Relaxed structures from a DFT study of the gas-phase ligand exchange SiH2Cl2 + AlH3 → SiH3Cl + AlH2Cl

They can include metastable forms and fragments. Learned potentials proposed many of the starting structures.

The products' complex (1 Al, 2 Cl, 5 H and 1 Si atoms, singlet), relaxed in ωB97X-D3(BJ):
9
pbc="F F F"
Cl -2.207 0.217 0.327
Si 0.981 -0.502 1.212
H 2.384 -0.85 1.523
H 0.033 -1.366 1.932
Cl 0.811 -0.959 -0.843
Al -1.032 0.619 -1.411
H -0.193 1.955 -1.332
H -1.502 -0.055 -2.757
H 0.724 0.941 1.349

The reactants' complex (1 Al, 2 Cl, 5 H and 1 Si atoms, singlet), relaxed in ωB97X-D3(BJ):
9
pbc="F F F"
Cl -1.693 0.384 2.923
Si -0.868 -0.231 1.158
H -0.01 -1.387 1.433
H -1.947 -0.375 0.177
Cl 0.35 1.382 0.582
Al 1.033 0.154 -1.475
H 0.456 1.125 -2.586
H 0.092 -1.057 -1
H 2.588 0.006 -1.211
